Relaxed structures from a DFT study of an O vacancy near the interface of amorphous HfO2 on amorphous InGa3Zn2O8

They can include metastable forms and reference structures, such as a clean host or a free molecule. Learned potentials proposed many of the starting structures, and made any amorphous part.

A periodic cell (Ga60Hf80In20O319Zn40), relaxed in HSE06:
519
Lattice="11 11 0 -11 11 0 0 0 25.96" pbc="T T T"
O -4.74 8.398 0.012
O 6.249 8.412 0.015
Ga 0.855 4.855 0.17
Ga 0.854 15.85 0.159
O 0.635 1.349 0.4
O 0.634 12.347 0.397
Ga -9.209 9.367 0.563
Ga 1.793 9.372 0.563
O 4.495 5.756 0.736
O -6.718 10.99 0.665
O 4.285 10.991 0.666
O 4.502 16.751 0.73
O 0.475 8.105 0.847
O -0.736 5.853 0.938
O -7.575 8.461 0.905
O 3.425 8.465 0.912
O -0.732 16.849 0.928
O 0.458 19.114 0.853
Zn -6.241 12.892 0.993
Zn 4.763 12.892 0.992
In -1.248 2.437 1.109
In -1.247 13.44 1.105
O -3.294 9.97 1.293
O 7.717 9.961 1.293
O 1.816 16.515 1.645
O 1.814 5.516 1.657
O -3.825 5.853 1.704
Zn 7.294 11.845 1.694
Zn -3.71 11.855 1.693
O -3.827 16.852 1.701
Zn -3.935 7.969 1.779
Zn 7.065 7.969 1.776
In -1.224 9.805 1.83
In 9.783 9.796 1.827
O -9.956 10.379 1.957
O 1.037 10.378 1.956
Ga -6.512 9.775 2.093
Ga 4.492 9.774 2.092
Ga -9.597 12.292 2.149
Ga 1.402 12.292 2.146
O -4.786 13.622 2.139
O 6.215 13.62 2.141
Zn -5.308 15.582 2.071
Zn 5.695 15.578 2.072
O -7.849 13.029 2.193
O 3.15 13.03 2.188
Ga 0.501 6.777 2.258
Ga 0.502 17.773 2.252
O 0.589 3.026 2.406
O -1.999 7.786 2.351
O 0.588 14.026 2.401
In 3.458 17.763 2.443
O -2.002 18.775 2.355
Ga -2.113 5.617 2.531
In 3.456 6.767 2.452
O -1.656 11.857 2.473
O 9.347 11.851 2.474
O -2.096 14.733 2.548
Ga -2.114 16.622 2.531
O -2.097 3.729 2.551
Zn 2.607 3.848 2.7
Zn 2.606 14.848 2.694
O -5.793 8.077 2.858
O 5.209 8.077 2.863
O 5.774 11.048 2.979
O -5.232 11.051 2.979
O 1.713 7.849 3.142
O 1.717 18.846 3.133
O 4.217 4.91 3.368
O 4.216 15.911 3.364
O -0.413 5.795 3.542
O -7.661 10.165 3.481
O 3.338 10.169 3.476
O -0.411 16.795 3.538
Zn -3.456 13.888 3.609
Zn 7.545 13.879 3.612
Ga -9.493 9.649 3.731
Ga 1.506 9.654 3.73
Zn -6.955 12.009 3.711
Zn 4.047 12.01 3.706
Ga 0.15 4.072 3.894
Ga 0.149 15.071 3.888
O -0.714 9.636 3.977
O -0.711 20.63 3.974
O -9.833 11.75 4.09
O 1.167 11.752 4.088
O -2.816 6.047 4.298
O -2.815 17.042 4.302
In -1.965 7.957 4.494
Ga -4.262 10.645 4.462
Ga 6.74 10.642 4.465
In -0.918 11.786 4.503
In 10.082 11.781 4.503
In -1.963 18.953 4.497
O 1.885 4.284 4.569
O 1.885 15.282 4.563
Ga -5.572 7.87 4.708
Ga 5.434 7.868 4.714
O -3.921 8.879 4.679
O 7.083 8.877 4.684
O 3.473 6.899 4.878
O -2.978 11.947 4.945
O 8.022 11.947 4.946
O 3.468 17.896 4.881
O -0.759 2.956 5.037
O -0.756 13.96 5.037
O -4.396 14.564 5.095
O 6.605 14.564 5.094
Ga 3.454 5.054 5.16
Ga 3.453 16.052 5.156
O -7.319 12.959 5.285
O 3.683 12.958 5.281
Ga -3.785 5.191 5.555
O 1.607 9.295 5.584
Ga -3.784 16.189 5.56
O 1.601 20.287 5.583
O -5.106 6.434 5.715
O 5.897 6.434 5.724
O -5.141 11.23 5.969
O 5.862 11.226 5.972
In -9.1 12.247 6.023
In 1.904 12.244 6.022
Ga 2.757 8.021 6.122
Ga 2.753 19.018 6.126
Zn -5.936 13.906 6.172
Zn 5.067 13.901 6.17
O -6.436 8.686 6.334
O 4.568 8.682 6.343
O -1.278 7.895 6.449
O -1.277 18.893 6.452
O -0.204 0.317 6.562
O -0.199 11.318 6.558
Zn 0.009 9.312 6.686
Zn 0.006 20.313 6.688
Ga -0.559 3.389 6.804
O 4.07 4.533 6.836
Ga -3.564 12.091 6.758
Ga 7.439 12.087 6.762
Ga -0.552 14.395 6.804
O 4.069 15.526 6.831
Ga -6.269 10.371 7.104
Ga 4.738 10.367 7.111
O 1.044 2.63 7.322
O -0.463 5.137 7.283
O -3.057 5.181 7.273
O 1.048 13.629 7.323
O -0.461 16.139 7.295
O -3.055 16.18 7.277
Zn -5.346 7.232 7.412
Zn 5.653 7.221 7.426
O -7.981 10.997 7.384
O 3.028 11.001 7.386
O -1.916 2.32 7.577
Ga -1.876 6.604 7.614
O -4.68 13.315 7.57
O -1.911 13.326 7.575
O 6.317 13.309 7.573
Ga -1.881 17.608 7.622
O 2.051 7.41 7.7
O 2.046 18.419 7.708
O -2.7 10.76 7.785
O 8.299 10.753 7.789
O -3.598 7.641 8.225
O 7.404 7.636 8.23
Ga -1.092 11.649 8.187
Ga 9.904 11.639 8.198
Zn 0.928 5.879 8.264
Zn 0.925 16.891 8.277
O -5.225 10.385 8.598
O 5.778 10.382 8.608
In -3.316 3.6 8.677
O 0.421 9.789 8.658
In -3.311 14.6 8.68
O 0.407 20.799 8.665
Ga 4.206 4.66 8.775
Ga -3.552 9.408 8.845
Ga 4.212 15.666 8.764
O 4.549 6.649 8.911
O -6.455 6.655 8.887
Ga 7.444 9.401 8.853
Ga -8.803 10.336 8.901
Ga 2.204 10.336 8.899
Zn 1.776 2.65 9.027
Zn 1.782 13.65 9.026
O -7.229 13.866 9.148
O -0.799 6.887 9.205
Zn -5.521 12.527 9.177
Zn 5.475 12.523 9.187
O 3.776 13.873 9.159
O -0.802 17.89 9.214
Ga 2.845 7.382 9.438
Ga 2.851 18.387 9.444
O 2.368 5.453 9.586
O -7.544 9.174 9.573
O 3.456 9.168 9.575
O -4.988 15.62 9.566
O 6.013 15.635 9.553
O 2.373 16.46 9.596
Ga -0.268 8.68 10.007
O -9.043 11.774 9.976
O 1.963 11.774 9.972
O -1.078 11.984 10.017
O 9.902 11.983 10.03
Ga -0.277 19.685 10.016
O -2.045 9.314 10.114
O 8.944 9.316 10.124
O -3.812 13.043 10.086
O 7.174 13.056 10.096
In -4.672 6.637 10.182
In 6.327 6.619 10.207
O -2.138 4.158 10.442
O -4.568 8.83 10.473
O 6.42 8.81 10.481
O -2.149 15.161 10.456
O 1.344 7.815 10.6
O 1.342 18.827 10.601
Ga -1.443 5.862 10.673
Ga -6.132 9.878 10.661
Ga 4.863 9.867 10.674
Ga -1.442 16.861 10.683
O 1.104 3.152 10.753
O -6.163 11.696 10.766
O 4.83 11.686 10.776
O 1.129 14.147 10.765
Ga -2.669 11.931 10.995
Ga 8.308 11.936 11.01
Zn -10.516 11.448 11.134
Zn 0.493 11.442 11.132
O -2.851 6.854 11.165
In -7.67 12.99 11.203
In 3.327 12.993 11.207
O -2.846 17.854 11.176
Ga 1.838 4.804 11.396
Ga 1.849 15.81 11.399
Zn -3.751 14.453 11.575
Zn 7.256 14.477 11.571
O 3.525 4.014 11.674
O -0.025 5.331 11.691
Ga -3.039 8.804 11.665
Ga 7.95 8.805 11.675
O 3.532 15.015 11.706
O -0.019 16.321 11.693
O 0.103 9.593 11.842
O 0.092 20.599 11.847
O 5.176 6.579 11.936
O -5.896 6.664 11.865
In -0.708 3.142 12.038
In -0.693 14.143 12.047
O -3.285 10.687 12.192
O 7.682 10.687 12.198
O 4.512 9.319 12.377
O -6.481 9.362 12.371
Ga 1.149 8.027 12.492
O -2.589 13.095 12.482
O 8.38 13.096 12.498
Ga 4.732 16.055 12.53
Ga 1.148 19.04 12.492
Ga 4.734 4.976 12.573
O 0.007 1.289 12.824
O 2.116 6.312 12.82
O 0.021 12.282 12.824
O 2.115 17.322 12.82
O 2.846 11.947 12.929
O -8.166 11.964 12.926
O -4.856 14.88 13.026
O 6.218 15.096 12.979
Zn 5.71 8.028 13.2
Zn -5.297 8.057 13.173
O 1.276 3.719 13.339
O -0.399 7.412 13.407
O -3.393 8.254 13.356
O 7.613 8.254 13.368
O 1.28 14.716 13.354
O -0.393 18.41 13.409
Zn -0.589 10.403 13.463
Zn 10.4 10.415 13.467
Zn -7.497 10.246 13.631
Zn 3.47 10.204 13.619
O -1.292 4.201 13.807
O -1.29 15.205 13.81
Hf 0.251 5.523 13.867
Hf 0.259 16.524 13.873
Hf 1.581 1.945 14.107
O 2.122 8.599 14.058
Hf -3.543 11.803 14.064
Hf 7.423 11.793 14.085
Hf 1.595 12.938 14.107
O 2.121 19.624 14.052
O 4.285 5.183 14.399
O 4.315 16.263 14.375
Zn -2.077 7.467 14.525
Zn -2.059 18.484 14.53
Hf 3.19 6.896 14.709
O -2.065 10.678 14.719
O 8.933 10.679 14.723
O 5.744 13.012 14.719
Hf 3.189 17.941 14.707
O 4.928 7.912 14.973
O -6.074 7.986 14.955
Hf 5.727 15.005 15.05
O -10.471 10.782 15.066
O 0.529 10.764 15.061
Hf -5.295 14.926 15.093
O -4.889 10.74 15.245
O 6.132 10.602 15.268
O -2.521 13.132 15.321
O 8.484 13.128 15.329
O 1.653 5.677 15.364
O 1.666 16.701 15.364
O -7.696 10.616 15.516
O 3.3 10.582 15.514
O -7.959 13.474 15.507
O 3.062 13.453 15.498
O -3.682 5.046 15.589
O -0.932 5.949 15.608
O -3.702 15.995 15.599
O -0.926 16.944 15.615
O 0.42 2.179 15.766
Hf -1.872 4.086 15.802
O 0.445 13.156 15.771
Hf -1.88 15.087 15.802
O -3.05 7.92 16.142
Hf 1.588 9.442 16.148
Hf -9.402 9.464 16.146
Hf -1.044 11.842 16.105
Hf 9.947 11.843 16.105
Hf -6.396 12.033 16.125
Hf 4.616 11.97 16.115
O -3.036 18.881 16.157
Hf 6.17 8.841 16.431
Hf -4.842 8.878 16.428
O 2.713 7.662 16.598
O 2.73 18.691 16.596
O -0.004 8.105 16.711
O 0.007 19.109 16.714
O 5.412 14.942 17.037
O -0.041 15.103 17.045
O -0.052 4.115 17.051
Hf 0.671 6.198 17.076
O -5.605 14.939 17.071
Hf 0.672 17.194 17.076
Hf 1.822 2.991 17.16
Hf 1.841 13.981 17.154
O -5.501 7.19 17.521
O -0.891 10.38 17.495
O 10.087 10.382 17.506
O 5.489 7.172 17.564
O -5.076 12.2 17.632
O 5.957 12.197 17.614
O -2.561 4.276 17.714
Hf -1.869 8.496 17.735
O -2.55 15.271 17.724
Hf -1.864 19.483 17.748
Hf -4.157 5.612 17.803
Hf -4.159 16.596 17.817
O -1.477 1.838 17.877
O -6.042 9.681 17.945
O -3.51 9.711 17.885
O 4.938 9.7 17.907
O 7.481 9.67 17.907
O -8.834 10.1 17.889
O 2.162 10.08 17.889
O -1.466 12.826 17.875
O -7.52 12.902 17.913
O 3.506 12.862 17.883
O 2.162 4.833 18.01
O 2.172 15.827 18.005
Hf -7.314 8.072 18.44
Hf 3.685 8.069 18.436
O 1.034 1.772 18.564
O 1.065 12.773 18.561
O -2.764 6.848 18.671
O -2.763 17.83 18.686
Hf -5.737 13.826 18.829
Hf 5.282 13.826 18.804
Hf -0.95 3.649 18.9
O -0.251 5.762 18.909
Hf -0.936 14.639 18.9
O -0.245 16.751 18.911
O 1.659 7.511 18.991
O 1.66 18.509 18.989
Hf -4.602 10.926 19.22
Hf 6.407 10.924 19.211
Hf 10.073 11.429 19.247
Hf -0.932 11.409 19.25
Hf -8.338 11.501 19.318
Hf 2.678 11.488 19.309
O -4.904 15.736 19.45
O 6.079 15.754 19.422
O -0.87 8.434 19.542
O -0.868 19.413 19.549
O 3.83 6.431 19.667
O 3.84 17.436 19.655
O -4.094 13.079 19.814
O 6.915 13.09 19.805
Hf 1.772 5.623 19.92
Hf 1.778 16.617 19.915
O -6.386 11.929 19.995
O 4.631 11.925 19.981
O -7.742 9.409 20.092
O 3.267 9.409 20.089
O -2.644 10.794 20.111
O 8.362 10.799 20.108
O -10.228 10.773 20.166
O 0.777 10.778 20.168
O 0.723 3.899 20.322
O -2.146 4.527 20.268
O 0.739 14.889 20.32
O -2.127 15.51 20.285
Hf -1.547 6.505 20.439
O -1.111 13.065 20.443
O 4.193 14.433 20.432
Hf -1.546 17.495 20.446
O -1.137 2.083 20.456
Hf 0.961 8.766 20.509
O -6.819 14.441 20.453
Hf 0.96 19.762 20.511
O -4.866 9.749 20.933
O 6.138 9.743 20.92
O -8.65 12.601 21.138
O 2.375 12.584 21.129
Hf 4.722 5.326 21.193
Hf 4.734 16.32 21.174
O 0.401 6.793 21.268
O -2.95 7.687 21.319
Hf -3.431 14.282 21.278
Hf 7.596 14.265 21.283
O 0.405 17.781 21.27
O -2.943 18.685 21.329
Hf 0.551 2.294 21.534
Hf 0.574 13.272 21.517
O 2.646 5.598 21.747
O 2.659 16.597 21.737
Hf -2.907 9.629 21.803
Hf 8.097 9.63 21.798
Hf -6.636 9.05 21.867
Hf 4.371 9.053 21.866
O -0.741 9.471 21.929
O -0.734 20.467 21.93
O -4.374 4.911 21.979
O -5.72 7.182 22.003
O 5.275 7.186 22.012
Hf -6.806 13.007 22.011
Hf 4.215 13.004 21.996
O -4.384 15.921 21.996
O 2.276 8.441 22.14
O 2.276 19.436 22.142
O -1.879 5.722 22.483
O -6.775 10.964 22.532
O 4.246 10.966 22.531
O -4.795 13.16 22.516
O 6.225 13.152 22.512
O -1.884 16.726 22.505
O -2.303 2.809 22.924
Hf -3.779 6.683 22.943
O -2.317 13.8 22.904
O -6.781 14.974 22.91
O 4.231 14.966 22.895
Hf -3.782 17.694 22.955
O 0.473 3.47 23.132
Hf 1.624 6.774 23.072
O 0.481 14.45 23.118
Hf 1.626 17.766 23.068
O 0.418 0.938 23.24
O 0.425 11.927 23.232
O -3.844 8.72 23.468
O 7.136 8.736 23.457
O -2.342 10.748 23.487
O 8.663 10.746 23.482
Hf -0.351 10.149 23.734
Hf -0.343 21.148 23.734
Hf -1.34 4.366 23.85
Hf -1.328 15.335 23.825
O 0.335 8.214 23.975
O -6.744 8.924 24.015
O 4.249 8.927 24.016
O -7.841 12.709 24.028
O 3.167 12.709 24.019
O 0.343 19.209 23.974
O 3.085 6.363 24.41
Hf -3.911 13.227 24.408
Hf 7.098 13.221 24.412
O 3.089 17.356 24.406
O 0.295 5.796 24.502
O -5.225 5.972 24.462
O 5.771 5.978 24.472
O 0.291 16.787 24.491
Hf -7.08 10.86 24.565
Hf 3.929 10.864 24.564
Hf 1.263 2.176 24.676
O -2.557 6.662 24.737
O -4.922 11.323 24.704
O 6.085 11.323 24.709
Hf 1.271 13.163 24.67
Hf 4.128 4.494 24.786
Hf 4.131 15.485 24.771
O -2.582 17.719 24.754
O -2.99 3.976 25.005
O -9.08 10.308 24.971
O 1.926 10.317 24.974
O -2.983 14.985 24.985
Hf -3.515 9.94 25.131
Hf 7.491 9.936 25.127
Hf -0.819 7.364 25.39
Hf -6.386 7.458 25.356
Hf 4.609 7.465 25.361
O -5.588 14.022 25.411
O 5.412 14.017 25.407
Hf -0.818 18.36 25.382
O -0.34 3.5 25.53
O 2.317 3.826 25.468
O -1.409 9.422 25.492
O -0.338 14.492 25.518
O 2.317 14.821 25.456
O -1.401 20.426 25.486
Zn -3.792 5.519 25.797
Zn -3.78 16.522 25.793
O 8.217 12.347 25.898
O -2.788 12.355 25.895
